Relaxed structures from a DFT study of BF3 adsorbed on bare Cu(111)

They can include metastable forms and reference structures, such as a clean host or a free molecule. Learned potentials proposed many of the starting structures, and made any amorphous part.

A slab (BCu64F3), relaxed in r2SCAN+rVV10 with the first 32 atoms held:
68
Lattice="10.07 0 0 -5.035 8.7209 0 0 0 23" pbc="T T F"
Cu 0 1.454 5
Cu 2.518 1.454 5
Cu 5.035 1.454 5
Cu 7.553 1.454 5
Cu -1.259 3.634 5
Cu 1.259 3.634 5
Cu 3.776 3.634 5
Cu 6.294 3.634 5
Cu -2.518 5.814 5
Cu 0 5.814 5
Cu 2.518 5.814 5
Cu 5.035 5.814 5
Cu -3.776 7.994 5
Cu -1.259 7.994 5
Cu 1.259 7.994 5
Cu 3.776 7.994 5
Cu 1.259 0.727 7.056
Cu 3.776 0.727 7.056
Cu 6.294 0.727 7.056
Cu 8.811 0.727 7.056
Cu 0 2.907 7.056
Cu 2.518 2.907 7.056
Cu 5.035 2.907 7.056
Cu 7.553 2.907 7.056
Cu -1.259 5.087 7.056
Cu 1.259 5.087 7.056
Cu 3.776 5.087 7.056
Cu 6.294 5.087 7.056
Cu -2.518 7.267 7.056
Cu 0 7.267 7.056
Cu 2.518 7.267 7.056
Cu 5.035 7.267 7.056
Cu 2.481 0.021 9.098
Cu 4.998 0.022 9.097
Cu 7.516 0.022 9.098
Cu 10.033 0.021 9.097
Cu 1.222 2.201 9.097
Cu 3.74 2.202 9.098
Cu 6.257 2.202 9.098
Cu 8.775 2.201 9.097
Cu -0.037 4.381 9.098
Cu 2.481 4.381 9.098
Cu 4.998 4.382 9.098
Cu 7.516 4.381 9.098
Cu -1.296 6.562 9.097
Cu 1.223 6.561 9.097
Cu 3.74 6.562 9.098
Cu 6.257 6.562 9.098
Cu -0.046 1.48 11.127
Cu 2.471 1.481 11.127
Cu 4.989 1.481 11.127
Cu 7.506 1.481 11.127
Cu -1.306 3.66 11.127
Cu 1.213 3.66 11.127
Cu 3.73 3.66 11.128
Cu 6.247 3.66 11.129
Cu -2.565 5.84 11.127
Cu -0.046 5.841 11.126
Cu 2.472 5.84 11.127
Cu 4.989 5.84 11.128
Cu -3.823 8.021 11.127
Cu -1.305 8.021 11.127
Cu 1.212 8.02 11.126
Cu 3.731 8.021 11.127
F -0.081 5.982 14.194
B -0.043 7.296 14.165
F 1.114 7.921 14.192
F -1.163 7.986 14.193

A slab (BCu64F3), relaxed in r2SCAN+rVV10 with the first 32 atoms held:
68
Lattice="10.07 0 0 -5.035 8.7209 0 0 0 23" pbc="T T F"
Cu 0 1.454 5
Cu 2.518 1.454 5
Cu 5.035 1.454 5
Cu 7.553 1.454 5
Cu -1.259 3.634 5
Cu 1.259 3.634 5
Cu 3.776 3.634 5
Cu 6.294 3.634 5
Cu -2.518 5.814 5
Cu 0 5.814 5
Cu 2.518 5.814 5
Cu 5.035 5.814 5
Cu -3.776 7.994 5
Cu -1.259 7.994 5
Cu 1.259 7.994 5
Cu 3.776 7.994 5
Cu 1.259 0.727 7.056
Cu 3.776 0.727 7.056
Cu 6.294 0.727 7.056
Cu 8.811 0.727 7.056
Cu 0 2.907 7.056
Cu 2.518 2.907 7.056
Cu 5.035 2.907 7.056
Cu 7.553 2.907 7.056
Cu -1.259 5.087 7.056
Cu 1.259 5.087 7.056
Cu 3.776 5.087 7.056
Cu 6.294 5.087 7.056
Cu -2.518 7.267 7.056
Cu 0 7.267 7.056
Cu 2.518 7.267 7.056
Cu 5.035 7.267 7.056
Cu 2.481 0.021 9.098
Cu 4.998 0.021 9.098
Cu 7.516 0.021 9.097
Cu 10.033 0.021 9.097
Cu 1.222 2.201 9.098
Cu 3.74 2.201 9.098
Cu 6.257 2.201 9.098
Cu 8.774 2.201 9.098
Cu -0.036 4.381 9.097
Cu 2.481 4.382 9.098
Cu 4.998 4.382 9.098
Cu 7.515 4.381 9.097
Cu -1.296 6.563 9.097
Cu 1.222 6.562 9.098
Cu 3.739 6.562 9.097
Cu 6.257 6.562 9.098
Cu -0.046 1.48 11.127
Cu 2.471 1.48 11.128
Cu 4.989 1.48 11.129
Cu 7.505 1.479 11.127
Cu -1.305 3.661 11.126
Cu 1.213 3.66 11.127
Cu 3.73 3.66 11.129
Cu 6.247 3.66 11.127
Cu -2.564 5.841 11.126
Cu -0.047 5.84 11.126
Cu 2.472 5.84 11.127
Cu 4.988 5.84 11.127
Cu -3.823 8.022 11.127
Cu -1.305 8.022 11.127
Cu 1.213 8.022 11.127
Cu 3.73 8.021 11.127
F -1.345 3.805 14.193
B -1.323 5.12 14.166
F -2.451 5.796 14.194
F -0.174 5.758 14.197

A slab (BCu64F3), relaxed in rev-vdW-DF2 with the first 32 atoms held:
68
Lattice="10.204 0 0 -5.102 8.8369 0 0 0 23.3059" pbc="T T F"
Cu 0 1.473 5.066
Cu 2.551 1.473 5.066
Cu 5.102 1.473 5.066
Cu 7.653 1.473 5.066
Cu -1.276 3.682 5.066
Cu 1.276 3.682 5.066
Cu 3.826 3.682 5.066
Cu 6.378 3.682 5.066
Cu -2.551 5.891 5.066
Cu 0 5.891 5.066
Cu 2.551 5.891 5.066
Cu 5.102 5.891 5.066
Cu -3.826 8.1 5.066
Cu -1.276 8.1 5.066
Cu 1.276 8.1 5.066
Cu 3.826 8.1 5.066
Cu 1.276 0.737 7.15
Cu 3.826 0.737 7.15
Cu 6.378 0.737 7.15
Cu 8.928 0.737 7.15
Cu 0 2.946 7.15
Cu 2.551 2.946 7.15
Cu 5.102 2.946 7.15
Cu 7.653 2.946 7.15
Cu -1.276 5.155 7.15
Cu 1.276 5.155 7.15
Cu 3.826 5.155 7.15
Cu 6.378 5.155 7.15
Cu -2.551 7.364 7.15
Cu 0 7.364 7.15
Cu 2.552 7.364 7.15
Cu 5.102 7.364 7.15
Cu 2.518 0.019 9.217
Cu 5.068 0.018 9.215
Cu 7.62 0.018 9.215
Cu 10.171 0.019 9.217
Cu 1.242 2.229 9.216
Cu 3.792 2.229 9.215
Cu 6.344 2.228 9.213
Cu 8.896 2.229 9.216
Cu -0.033 4.438 9.217
Cu 2.518 4.438 9.217
Cu 5.068 4.438 9.215
Cu 7.62 4.438 9.216
Cu -1.309 6.647 9.216
Cu 1.242 6.647 9.217
Cu 3.793 6.647 9.217
Cu 6.344 6.647 9.217
Cu -0.04 1.496 11.276
Cu 2.511 1.496 11.276
Cu 5.063 1.497 11.271
Cu 7.611 1.497 11.272
Cu -1.316 3.705 11.276
Cu 1.235 3.705 11.277
Cu 3.786 3.705 11.276
Cu 6.337 3.704 11.271
Cu -2.591 5.914 11.276
Cu -0.04 5.915 11.277
Cu 2.511 5.915 11.277
Cu 5.062 5.914 11.276
Cu -3.867 8.124 11.277
Cu -1.315 8.124 11.276
Cu 1.235 8.124 11.276
Cu 3.786 8.124 11.276
F 5.177 1.577 14.594
F 7.47 1.574 14.6
B 6.324 2.237 14.579
F 6.326 3.561 14.594

A slab (BCu64F3), relaxed in vdW-DF2 with the first 32 atoms held:
68
Lattice="10.6168 0 0 -5.3084 9.1944 0 0 0 24.2489" pbc="T T F"
Cu 0 1.533 5.271
Cu 2.655 1.533 5.271
Cu 5.308 1.533 5.271
Cu 7.963 1.533 5.271
Cu -1.327 3.831 5.271
Cu 1.327 3.831 5.271
Cu 3.981 3.831 5.271
Cu 6.636 3.831 5.271
Cu -2.655 6.13 5.271
Cu 0 6.13 5.271
Cu 2.655 6.13 5.271
Cu 5.308 6.13 5.271
Cu -3.981 8.428 5.271
Cu -1.327 8.428 5.271
Cu 1.327 8.428 5.271
Cu 3.981 8.428 5.271
Cu 1.327 0.766 7.439
Cu 3.981 0.766 7.439
Cu 6.636 0.766 7.439
Cu 9.289 0.766 7.439
Cu 0 3.065 7.439
Cu 2.655 3.065 7.439
Cu 5.308 3.065 7.439
Cu 7.963 3.065 7.439
Cu -1.327 5.363 7.439
Cu 1.327 5.363 7.439
Cu 3.981 5.363 7.439
Cu 6.636 5.363 7.439
Cu -2.655 7.662 7.439
Cu 0 7.662 7.439
Cu 2.655 7.662 7.439
Cu 5.308 7.662 7.439
Cu 2.632 0.013 9.589
Cu 5.286 0.011 9.587
Cu 7.941 0.011 9.587
Cu 10.595 0.013 9.589
Cu 1.305 2.312 9.589
Cu 3.958 2.311 9.587
Cu 6.613 2.311 9.583
Cu 9.269 2.312 9.587
Cu -0.022 4.61 9.589
Cu 2.632 4.61 9.589
Cu 5.286 4.611 9.587
Cu 7.941 4.611 9.587
Cu -1.349 6.908 9.588
Cu 1.305 6.908 9.588
Cu 3.959 6.908 9.589
Cu 6.613 6.908 9.589
Cu -0.022 1.545 11.742
Cu 2.633 1.545 11.742
Cu 5.288 1.545 11.735
Cu 7.94 1.545 11.734
Cu -1.349 3.843 11.742
Cu 1.305 3.843 11.743
Cu 3.96 3.843 11.742
Cu 6.614 3.841 11.736
Cu -2.676 6.141 11.742
Cu -0.022 6.142 11.743
Cu 2.632 6.142 11.743
Cu 5.287 6.141 11.742
Cu -4.003 8.44 11.743
Cu -1.349 8.44 11.742
Cu 1.305 8.44 11.741
Cu 3.959 8.44 11.742
F 5.519 1.574 15.181
F 7.823 1.599 15.183
B 6.664 2.252 15.171
F 6.649 3.582 15.18
